Relaxed surfaces of TlZr4Te5 (P3m1)

Miller indices refer to the conventional cell with roughly a = 3.9 Å, c = 20.4 Å. A slab's termination, or an adsorbate's site, needn't be the most stable one. Unless it was free, the lattice is the bulk crystal's, which may come from another functional.

A (0001) slab (10 Te, 2 Tl and 8 Zr atoms), relaxed in r2SCAN+rVV10 with the first 14 atoms held:
20
Lattice="3.8367 0 0 0 6.6454 0 0 0 35.5111" pbc="T T F"
Zr 0 0 12.058
Zr 1.918 3.323 12.058
Te 0 2.215 14.019
Te 1.918 5.538 14.019
Zr 0 0 15.911
Zr 1.918 3.323 15.911
Te 0 2.215 17.835
Te 1.918 5.538 17.835
Zr 0 0 19.76
Zr 1.918 3.323 19.76
Te 0 2.215 21.662
Te 1.918 5.538 21.662
Zr 0 0 23.613
Zr 1.918 3.323 23.613
Tl 0 6.577 7.961
Te 1.918 1.129 10.216
Te 0 4.402 10.211
Te 0 2.182 25.458
Te 1.918 5.572 25.46
Tl 1.918 3.375 27.67

A (10-10) slab (20 Te, 4 Tl and 16 Zr atoms), relaxed in r2SCAN+rVV10 with the first 15 atoms held:
40
Lattice="3.8367 0 0 0 20.5111 0 0 0 27.1833" pbc="T T F"
Zr 0 4.477 11.93
Zr 0 8.33 11.93
Zr 0 12.179 11.93
Zr 0 16.032 11.93
Tl 0 20.43 11.93
Te 1.918 6.439 13.038
Te 1.918 10.255 13.038
Te 1.918 14.081 13.038
Te 1.918 17.876 13.038
Te 0 2.645 14.145
Zr 1.918 4.477 15.253
Zr 1.918 8.33 15.253
Zr 1.918 12.179 15.253
Zr 1.918 16.032 15.253
Tl 1.918 20.43 15.253
Te 0 3.222 7.076
Tl 1.918 0.726 8.114
Zr 1.918 4.407 8.832
Zr 1.918 8.254 8.954
Zr 1.918 16.254 9.195
Zr 1.918 12.213 9.356
Te 0 10.174 9.646
Te 0 14.228 9.603
Te 0 18.268 9.589
Te 0 6.364 9.764
Te 1.918 2.532 10.875
Te 0 6.47 16.242
Te 0 10.241 16.318
Te 0 14.081 16.367
Te 0 17.838 16.468
Te 1.918 2.6 17.625
Zr 0 4.624 18.273
Zr 0 8.277 18.49
Zr 0 12.097 18.508
Zr 0 15.945 18.655
Tl 0 19.945 18.951
Te 1.918 6.34 19.725
Te 1.918 10.163 19.732
Te 1.918 13.925 19.757
Te 1.918 17.596 20.061

A (11-22) slab (30 Te, 6 Tl and 24 Zr atoms), relaxed in r2SCAN+rVV10 with the first 24 atoms held:
60
Lattice="6.6454 0 0 0 20.8669 0 0 0 27.2288" pbc="T T F"
Te 2.215 13.135 11.488
Zr 3.323 3.343 11.608
Zr 0 15.053 11.847
Te 5.538 5.271 11.969
Te 2.215 16.866 12.186
Zr 3.323 7.13 12.317
Te 5.538 9.022 12.671
Tl 0 19.377 12.656
Zr 3.323 10.913 13.024
Te 4.43 1.189 13.157
Te 5.538 12.783 13.374
Zr 0 2.99 13.494
Zr 3.323 14.701 13.733
Te 2.215 4.918 13.855
Te 5.538 16.513 14.072
Zr 0 6.777 14.202
Tl 3.323 19.024 14.542
Te 2.215 8.669 14.556
Zr 0 10.56 14.91
Te 1.108 0.836 15.043
Te 2.215 12.43 15.26
Zr 3.323 2.637 15.38
Zr 0 14.348 15.618
Te 5.538 4.565 15.74
Te 1.217 2.896 7.149
Te 5.586 5.843 7.932
Tl 0.696 0.065 8.42
Zr 3.447 3.97 8.408
Te 5.783 9.742 8.556
Zr 3.762 7.737 9.118
Te 5.794 13.521 9.322
Te 4.579 1.675 9.39
Zr 0.056 3.662 9.782
Zr 3.845 11.443 9.844
Te 5.739 17.381 10.036
Te 2.125 5.655 10.179
Zr 6.52 7.48 10.395
Zr 3.879 15.342 10.466
Te 2.126 9.362 10.792
Tl 3.473 19.664 10.794
Zr 6.582 11.264 11.128
Te 1.156 1.467 11.291
Te 2.174 16.217 15.925
Zr 3.225 6.39 16.125
Te 5.454 8.292 16.433
Tl 6.379 18.861 16.461
Zr 3.253 10.199 16.807
Zr 0.037 2.417 16.96
Te 5.483 12.118 17.171
Te 4.487 0.731 17.38
Zr 0.498 6.195 17.418
Zr 3.217 14.05 17.506
Te 2.305 3.986 17.907
Te 5.496 15.891 17.907
Zr 0.498 9.915 18.049
Tl 2.992 18.069 18.441
Te 2.475 7.891 18.658
Zr 0.468 13.823 18.937
Te 2.4 11.684 19.28
Te 2.387 15.441 20.058

A (01-12) slab (20 Te, 4 Tl and 16 Zr atoms), relaxed in r2SCAN+rVV10 with the first 15 atoms held:
40
Lattice="3.8367 0 0 0 21.5608 0 0 0 27.3058" pbc="T T F"
Tl 0 21.484 11.279
Zr 1.918 8.948 11.847
Te 0 11.121 12.308
Te 0 3.199 12.546
Zr 0 17.3 12.634
Zr 1.918 5.283 13.035
Te 1.918 19.395 13.12
Te 0 7.491 13.484
Zr 0 13.634 13.822
Te 1.918 15.785 14.289
Tl 1.918 0.947 14.44
Zr 0 9.973 15.008
Te 1.918 12.145 15.469
Te 1.918 4.223 15.707
Zr 1.918 18.324 15.795
Te 1.918 14.18 7.867
Zr 0 12.078 8.132
Tl 1.918 20.912 8.186
Te 1.918 2.515 8.868
Te 1.918 10.146 9.015
Zr 0 8.08 9.115
Zr 1.918 16.352 9.786
Te 0 18.439 9.768
Zr 0 4.255 10.004
Te 1.918 6.419 10.358
Zr 1.918 12.72 10.575
Te 0 14.811 11.217
Te 0 20.517 16.153
Zr 0 6.299 16.292
Te 1.918 8.517 16.541
Zr 1.918 14.594 16.947
Te 0 16.769 17.561
Tl 0 1.895 18.057
Zr 1.918 10.936 18.121
Zr 0 19.402 18.64
Te 0 13.151 18.709
Te 0 5.276 19.091
Zr 1.918 7.395 19.054
Te 0 9.499 19.887
Te 1.918 21.069 19.86

A (0001) slab (5 Te, 1 Tl and 4 Zr atoms), relaxed in r2SCAN+rVV10 with the first 5 atoms held:
10
Lattice="3.8367 0 0 -1.9184 3.3227 0 0 0 32.7855" pbc="T T F"
Zr 0 0 13.185
Te 0 2.215 15.11
Zr 0 0 17.034
Te 0 2.215 18.936
Zr 0 0 20.887
Te 1.918 1.108 7.501
Zr 0 0 9.316
Te 0 2.215 11.289
Te 0 2.215 22.75
Tl 0 0 25.089

A (20-21) slab (35 Te, 7 Tl and 28 Zr atoms), relaxed in r2SCAN+rVV10 with the first 28 atoms held:
70
Lattice="3.8367 0 0 1.9184 41.1566 0 0 0 28.3732" pbc="T T F"
Te 3.837 30.308 11.978
Zr 3.837 3.926 12.064
Te 3.837 34.121 12.287
Zr 3.837 7.766 12.375
Te 1.918 22.633 12.468
Te 3.837 37.904 12.594
Zr 3.837 11.603 12.686
Zr 3.837 15.443 12.997
Te 1.918 5.792 13.326
Tl 3.837 19.827 13.352
Te 1.918 9.595 13.634
Zr 3.837 24.37 13.72
Te 1.918 13.409 13.943
Zr 3.837 28.21 14.031
Te 3.837 1.921 14.124
Te 1.918 17.192 14.249
Zr 3.837 32.047 14.341
Zr 3.837 35.888 14.653
Te 1.918 26.236 14.982
Tl 3.837 40.271 15.008
Te 1.918 30.039 15.29
Zr 1.918 3.658 15.376
Te 1.918 33.853 15.599
Zr 1.918 7.498 15.687
Te 3.837 22.365 15.78
Te 1.918 37.636 15.905
Zr 1.918 11.334 15.997
Zr 1.918 15.175 16.309
Te 3.837 3.479 6.874
Zr 1.918 4.24 8.727
Te 3.837 23.565 8.714
Zr 1.918 7.906 9.38
Tl 1.919 20.995 9.593
Te 3.837 5.986 10.078
Zr 1.919 11.841 10.148
Te 3.837 9.776 10.229
Zr 1.918 15.892 10.299
Te 3.837 13.839 10.517
Zr 1.918 24.626 10.548
Te 1.918 2.212 10.673
Te 3.837 17.877 10.835
Zr 1.918 28.421 11.048
Zr 1.918 32.292 11.327
Te 3.837 26.465 11.694
Zr 1.918 36.091 11.675
Tl 1.918 40.831 11.694
Te 3.837 5.568 16.516
Tl 1.919 19.379 16.74
Zr 1.918 24.24 16.797
Te 3.837 9.317 16.902
Te 3.837 13.136 17.256
Zr 1.918 27.915 17.31
Te 1.918 1.58 17.581
Zr 1.918 31.742 17.596
Te 3.837 16.857 17.673
Zr 1.918 35.581 17.96
Zr 3.836 3.549 18.37
Te 3.837 25.862 18.385
Tl 1.918 39.529 18.596
Te 3.837 29.71 18.678
Zr 3.836 7.179 18.905
Te 3.837 33.489 18.961
Zr 3.836 10.986 19.234
Te 3.837 37.115 19.505
Zr 3.836 14.778 19.686
Te 1.918 5.144 19.964
Te 1.918 8.959 20.298
Tl 3.835 18.647 20.339
Te 1.917 12.707 20.629
Te 1.917 16.318 21.26

A (22-43) slab (55 Te, 11 Tl and 44 Zr atoms), relaxed in r2SCAN+rVV10 with the first 45 atoms held:
110
Lattice="6.6454 0 0 3.3227 41.424 0 0 0 26.6149" pbc="T T F"
Te 1.108 1.82 11.3
Zr 6.645 15.344 11.26
Te 5.538 30.201 11.407
Te 2.215 17.17 11.516
Zr 3.323 3.634 11.554
Zr 3.323 32.107 11.674
Te 5.538 5.577 11.827
Tl 6.645 19.699 11.871
Te 5.538 33.99 11.938
Zr 3.323 7.449 12.089
Te 4.43 22.398 12.249
Zr 3.323 35.922 12.21
Te 5.538 9.356 12.357
Zr 6.645 24.213 12.504
Te 5.538 37.748 12.466
Zr 3.323 11.261 12.624
Te 2.215 26.155 12.776
Tl 3.323 40.278 12.821
Te 5.538 13.145 12.888
Zr 6.645 28.028 13.039
Te 4.43 1.553 13.199
Zr 3.323 15.077 13.159
Te 8.861 29.934 13.307
Te 5.538 16.903 13.416
Zr 6.645 3.368 13.454
Zr 6.645 31.84 13.574
Te 2.215 5.31 13.726
Tl 3.323 19.433 13.771
Te 8.861 33.723 13.838
Zr 6.645 7.183 13.989
Te 7.753 22.132 14.149
Zr 6.645 35.656 14.109
Te 2.215 9.089 14.257
Zr 3.323 23.946 14.404
Te 8.861 37.482 14.366
Zr 6.645 10.995 14.524
Te 5.538 25.889 14.676
Tl 6.645 40.011 14.72
Te 2.215 12.878 14.788
Zr 3.323 27.762 14.939
Te 1.108 1.287 15.099
Zr 6.645 14.811 15.059
Te 5.538 29.668 15.206
Te 2.215 16.637 15.315
Zr 3.323 3.101 15.354
Te 1.192 2.995 7.098
Te 5.565 5.989 7.739
Te 4.534 23.416 8.107
Te 5.779 9.893 8.212
Zr 3.421 4.137 8.304
Tl 0.669 0.233 8.52
Te 2.253 26.521 8.674
Te 5.775 13.702 8.813
Zr 3.75 7.918 8.865
Zr 6.724 24.689 9.232
Te 2.508 30.474 9.158
Te 4.544 1.886 9.395
Zr 3.841 11.639 9.428
Te 5.761 17.589 9.397
Tl 3.817 20.536 9.494
Zr 6.656 3.909 9.671
Zr 3.88 15.62 9.842
Zr 7.142 28.489 9.808
Te 9.154 34.302 9.763
Te 2.115 5.88 10.021
Zr 6.508 7.715 10.144
Te 9.041 38.176 10.309
Te 7.862 22.484 10.371
Zr 7.242 32.24 10.393
Te 2.117 9.61 10.469
Zr 3.356 24.467 10.591
Zr 6.58 11.531 10.713
Zr 7.2 36.145 10.822
Te 5.456 26.456 10.946
Te 2.212 13.438 10.959
Tl 6.764 40.504 10.952
Zr 3.212 28.306 11.121
Te 5.407 5.092 15.539
Zr 3.278 31.562 15.481
Tl 6.431 19.267 15.681
Te 5.506 33.484 15.779
Zr 3.163 6.902 15.937
Zr 6.685 23.8 15.979
Zr 3.225 35.414 16.015
Te 5.423 8.802 16.137
Zr 7.228 27.6 16.236
Te 5.462 37.271 16.321
Zr 3.232 10.716 16.447
Te 4.511 22.111 16.46
Te 5.483 12.644 16.714
Tl 9.754 39.935 16.663
Zr 7.217 31.35 16.755
Zr 6.576 2.982 16.863
Te 2.319 25.384 16.864
Zr 3.227 14.56 16.996
Zr 7.06 6.717 17.201
Te 5.508 16.438 17.293
Te 4.438 1.248 17.419
Te 2.539 29.334 17.438
Zr 7.147 35.255 17.416
Zr 7.117 10.478 17.693
Tl 3.017 18.614 17.744
Te 2.214 4.54 17.794
Te 9.099 33.183 17.933
Te 2.415 8.463 18.386
Zr 7.121 14.415 18.412
Te 8.951 37.108 18.465
Tl 6.63 39.318 18.53
Te 2.386 12.28 18.858
Te 2.402 16.071 19.475

A (11-23) slab (30 Te, 6 Tl and 24 Zr atoms), relaxed in r2SCAN+rVV10 with the first 25 atoms held:
60
Lattice="6.6454 0 0 3.3227 21.3032 0 0 0 28.3499" pbc="T T F"
Zr 6.645 10.69 11.923
Te 5.538 4.644 12.219
Tl 3.323 19.152 12.305
Te 2.215 12.521 12.436
Zr 3.323 6.465 12.73
Te 4.43 0.474 13.041
Zr 6.645 14.4 12.964
Te 5.538 8.318 13.25
Zr 6.645 2.238 13.536
Te 8.861 16.175 13.462
Zr 3.323 10.171 13.77
Te 2.215 4.126 14.066
Tl 6.645 18.634 14.152
Te 5.538 12.002 14.284
Zr 6.645 5.947 14.577
Zr 3.323 13.881 14.811
Te 4.43 21.258 14.888
Te 2.215 7.8 15.097
Te 5.538 15.657 15.309
Zr 3.323 1.72 15.383
Zr 6.645 9.653 15.617
Te 5.538 3.608 15.913
Tl 3.323 18.116 15.999
Te 2.215 11.484 16.131
Zr 3.323 5.429 16.424
Te 1.264 2.846 7.204
Te 5.643 5.65 8.232
Zr 3.48 3.769 8.485
Te 5.812 9.427 9.221
Te 4.613 1.42 9.283
Zr 3.776 7.391 9.57
Zr 6.754 3.266 9.841
Te 5.814 13.103 10.323
Te 2.151 5.222 10.465
Tl 6.726 19.993 10.478
Zr 3.876 10.983 10.676
Zr 6.521 6.991 10.839
Te 1.109 0.917 11.149
Te 2.146 8.819 11.406
Te 5.69 16.859 11.421
Zr 3.262 2.767 11.601
Zr 3.85 14.771 11.618
Zr 6.657 13.377 16.682
Zr 6.71 1.374 16.941
Te 5.498 7.283 16.941
Te 8.842 15.208 17.137
Te 7.845 20.946 17.196
Zr 3.277 9.127 17.465
Zr 7.2 5.098 17.676
Tl 6.527 17.559 17.757
Te 2.338 2.853 18.016
Te 5.498 11.005 18.011
Zr 3.236 12.896 18.524
Zr 7.181 8.746 18.697
Te 2.518 6.666 19.093
Te 5.527 14.685 19.108
Tl 3.09 16.748 19.819
Zr 7.139 12.512 19.913
Te 2.445 10.381 20.085
Te 2.4 14.066 21.179

A (11-21) slab (30 Te, 6 Tl and 24 Zr atoms), relaxed in r2SCAN+rVV10 with the first 22 atoms held:
60
Lattice="6.6454 0 0 3.3227 20.6006 0 0 0 26.2064" pbc="T T F"
Tl 6.645 19.984 11.066
Te 1.108 2.097 11.32
Zr 3.323 3.922 11.491
Te 5.538 5.875 11.673
Zr 3.323 7.758 11.849
Te 5.538 9.674 12.029
Zr 3.323 11.59 12.208
Te 5.538 13.484 12.385
Zr 3.323 15.427 12.567
Te 5.538 17.262 12.738
Tl 3.323 19.806 12.976
Te 4.43 1.919 13.23
Zr 6.645 3.743 13.401
Te 2.215 5.696 13.583
Zr 6.645 7.579 13.759
Te 2.215 9.495 13.939
Zr 6.645 11.411 14.118
Te 2.215 13.305 14.295
Zr 6.645 15.248 14.477
Te 8.861 17.084 14.648
Tl 6.645 19.627 14.886
Te 1.108 1.74 15.14
Te 1.187 2.992 7.126
Te 5.559 6.086 7.568
Te 5.758 10.025 7.868
Zr 3.401 4.267 8.203
Te 5.745 13.853 8.287
Tl 0.514 0.182 8.627
Zr 3.74 8.069 8.602
Te 5.727 17.762 8.659
Zr 3.816 11.827 9.006
Zr 3.846 15.83 9.208
Te 4.526 2.099 9.438
Zr 6.649 4.099 9.601
Te 2.11 6.087 9.857
Zr 6.501 7.931 9.888
Te 2.107 9.837 10.13
Zr 6.568 11.77 10.279
Te 8.827 13.706 10.453
Zr 6.574 15.636 10.643
Te 8.852 17.515 10.754
Zr 3.396 3.53 15.339
Te 5.414 5.567 15.411
Zr 3.169 7.394 15.718
Te 5.432 9.308 15.836
Zr 3.23 11.229 16.059
Te 5.47 13.163 16.227
Zr 3.198 15.089 16.413
Te 5.453 16.952 16.606
Zr 6.562 3.504 16.827
Tl 9.761 19.626 16.842
Zr 7.074 7.267 16.984
Zr 7.118 11.071 17.317
Te 4.446 1.765 17.472
Te 2.209 5.107 17.68
Zr 7.118 14.986 17.807
Te 2.414 9.077 18.094
Te 2.404 12.926 18.411
Tl 6.604 19.091 18.735
Te 8.926 16.891 18.77

A (22-43) slab (55 Te, 11 Tl and 44 Zr atoms), relaxed in r2SCAN+rVV10 with the first 47 atoms held:
110
Lattice="6.6454 0 0 3.3227 41.424 0 0 0 26.9698" pbc="T T F"
Te 1.108 1.82 11.3
Te 5.538 30.201 11.407
Te 2.215 17.17 11.516
Zr 3.323 3.634 11.554
Zr 3.323 32.107 11.674
Te 5.538 5.577 11.827
Tl 6.645 19.699 11.871
Te 5.538 33.99 11.938
Zr 3.323 7.449 12.089
Te 4.43 22.398 12.249
Zr 3.323 35.922 12.21
Te 5.538 9.356 12.357
Zr 6.645 24.213 12.504
Te 5.538 37.748 12.466
Zr 3.323 11.261 12.624
Te 2.215 26.155 12.776
Tl 3.323 40.278 12.821
Te 5.538 13.145 12.888
Zr 6.645 28.028 13.039
Te 4.43 1.553 13.199
Zr 3.323 15.077 13.159
Te 8.861 29.934 13.307
Te 5.538 16.903 13.416
Zr 6.645 3.368 13.454
Zr 6.645 31.84 13.574
Te 2.215 5.31 13.726
Tl 3.323 19.433 13.771
Te 8.861 33.723 13.838
Zr 6.645 7.183 13.989
Te 7.753 22.132 14.149
Zr 6.645 35.656 14.109
Te 2.215 9.089 14.257
Zr 3.323 23.946 14.404
Te 8.861 37.482 14.366
Zr 6.645 10.995 14.524
Te 5.538 25.889 14.676
Tl 6.645 40.011 14.72
Te 2.215 12.878 14.788
Zr 3.323 27.762 14.939
Te 1.108 1.287 15.099
Zr 6.645 14.811 15.059
Te 5.538 29.668 15.206
Te 2.215 16.637 15.315
Zr 3.323 3.101 15.354
Zr 3.323 31.573 15.474
Te 5.538 5.044 15.626
Tl 6.645 19.166 15.67
Te 1.24 3.087 7.13
Te 5.594 6.019 7.749
Te 4.536 23.417 8.108
Te 5.763 9.9 8.219
Zr 3.459 4.157 8.281
Te 2.255 26.522 8.673
Zr 3.731 7.927 8.848
Te 5.749 13.701 8.81
Zr 6.724 24.692 9.231
Te 2.507 30.472 9.158
Te 4.589 1.941 9.413
Zr 3.816 11.646 9.432
Te 5.731 17.586 9.385
Tl 3.808 20.54 9.5
Zr 6.704 3.892 9.661
Zr 3.842 15.622 9.82
Zr 7.142 28.488 9.808
Te 9.149 34.303 9.766
Te 2.137 5.884 10.031
Zr 6.51 7.709 10.136
Te 9.032 38.176 10.348
Te 7.863 22.486 10.371
Zr 7.241 32.238 10.391
Te 2.107 9.61 10.47
Zr 3.354 24.469 10.592
Zr 6.566 11.529 10.706
Zr 7.195 36.157 10.813
Te 5.456 26.456 10.947
Tl 6.714 40.603 10.871
Te 2.182 13.446 10.968
Zr 3.214 28.306 11.12
Zr 6.567 15.356 11.25
Te 5.525 33.493 15.783
Zr 3.227 6.885 15.931
Zr 6.696 23.802 15.982
Zr 3.235 35.414 16.013
Te 5.458 8.801 16.148
Zr 7.23 27.603 16.235
Te 5.474 37.269 16.325
Zr 3.254 10.722 16.443
Te 4.525 22.118 16.472
Te 5.484 12.639 16.716
Zr 7.238 31.35 16.737
Tl 9.764 39.909 16.652
Zr 6.669 2.944 16.943
Te 2.323 25.388 16.867
Zr 3.21 14.55 16.987
Zr 7.147 6.75 17.222
Te 5.46 16.408 17.252
Te 4.473 1.251 17.43
Te 2.551 29.336 17.431
Zr 7.167 35.256 17.422
Tl 3.163 18.923 17.464
Zr 7.146 10.496 17.697
Te 2.293 4.553 17.817
Te 9.117 33.18 17.928
Te 2.481 8.496 18.392
Zr 7.127 14.383 18.376
Te 8.969 37.108 18.474
Tl 6.645 39.309 18.537
Te 2.418 12.303 18.88
Tl 6.822 18.438 19.242
Te 2.345 16.186 19.446
